Relaxed point defects in MgV5O10 (P-1)

Each is one defect in a periodic cell, named by the atoms that it adds and removes. Nearby atoms may have rearranged, and its site needn't be the most stable one. Unless it was free, the lattice is the bulk crystal's, which may come from another functional.

One O vacancy (Mg6O59V30, net moment 44 μB), relaxed in r2SCAN:
95
Lattice="7.9006 -1.0661 -6.3954 1.244 7.8912 -6.4776 0.9273 2.3184 12.8627" pbc="T T T"
O 8.079 6.208 -11.21
V 8.02 7.346 -9.628
O 6.365 6.258 -9.295
O 8.927 6.015 -8.597
V 7.537 4.703 -8.18
V 5.091 6.01 -7.855
O 8.442 3.459 -7.391
O 6.91 5.925 -6.802
Mg 6.838 7.951 -6.454
Mg 7.898 -1.051 -6.397
O 4.535 5.394 -6.086
O 7.843 1.011 -5.988
O 3 7.872 -5.406
O 8.603 7.975 -5.377
O 6.354 3.394 -5.321
V 6.37 5.304 -5.06
O 3.474 2.773 -4.797
O 5.814 7.293 -4.78
V 3.933 6.552 -4.67
V 7.028 1.95 -4.6
O 2.442 5.35 -4.311
O 8.099 5.288 -4.3
O 5.685 0.826 -4.198
O 5.078 5.102 -3.614
V 3.442 3.954 -3.263
V 5.69 8.496 -3.251
V 8.92 4.201 -2.962
O 1.766 2.861 -2.858
O 7.409 2.916 -2.937
O 4.044 7.402 -2.892
O 9.584 7.425 -2.85
O 4.338 2.625 -2.159
O 6.628 7.155 -2.165
V 2.938 1.335 -1.769
V 8.526 1.423 -1.759
O 3.347 5.21 -1.768
V 5.212 5.892 -1.802
O 6.656 0.73 -1.664
O 8.812 5.275 -1.566
V 2.763 7.141 -1.457
V 0.469 2.595 -1.441
V 6.069 2.651 -1.397
V 8.306 7.237 -1.378
O 3.83 0.043 -1.057
O 6.066 4.583 -1.087
O 7.903 2.63 -0.377
O 4.565 7.056 -0.39
O 2.289 2.553 -0.303
Mg 2.403 4.552 -0.213
Mg 4.476 9.076 -0.053
Mg 7.757 4.632 0.09
O 2.204 6.519 0.324
O 5.519 2.078 0.373
O 7.761 6.644 0.399
O 6.223 9.099 1.043
O 3.93 4.536 1.083
V 1.842 1.789 1.391
V 7.34 2.013 1.418
V 4.002 6.487 1.409
V 9.595 6.587 1.445
O 3.424 8.428 1.635
O 6.74 3.961 1.693
V 1.569 7.727 1.703
V 4.887 3.266 1.78
V 7.111 7.826 1.775
O 3.482 1.958 2.163
O 5.712 6.535 2.155
O 0.496 1.759 2.8
O 2.692 6.242 2.849
O 6.065 1.75 2.866
O 8.32 6.29 2.887
V 6.655 5.174 3.227
O 5.014 4.037 3.57
O 2.022 3.765 4.104
O 4.312 8.3 4.248
O 7.6 3.804 4.301
V 2.904 7.101 4.627
V 6.168 2.533 4.664
O 4.296 1.827 4.753
O 6.589 6.366 4.764
V 3.72 3.803 4.998
O 1.48 1.172 5.327
O 3.699 5.709 5.299
O 7.07 1.258 5.399
O 2.241 8.227 6.032
O 5.534 3.722 6.058
Mg 5.495 5.719 6.408
O 3.135 3.21 6.778
O 1.649 5.726 7.493
V 4.92 3.127 7.82
V 2.522 4.424 8.193
O 1.142 3.122 8.593
O 3.702 2.888 9.304
V 2.064 1.765 9.654
O 1.982 2.984 11.213
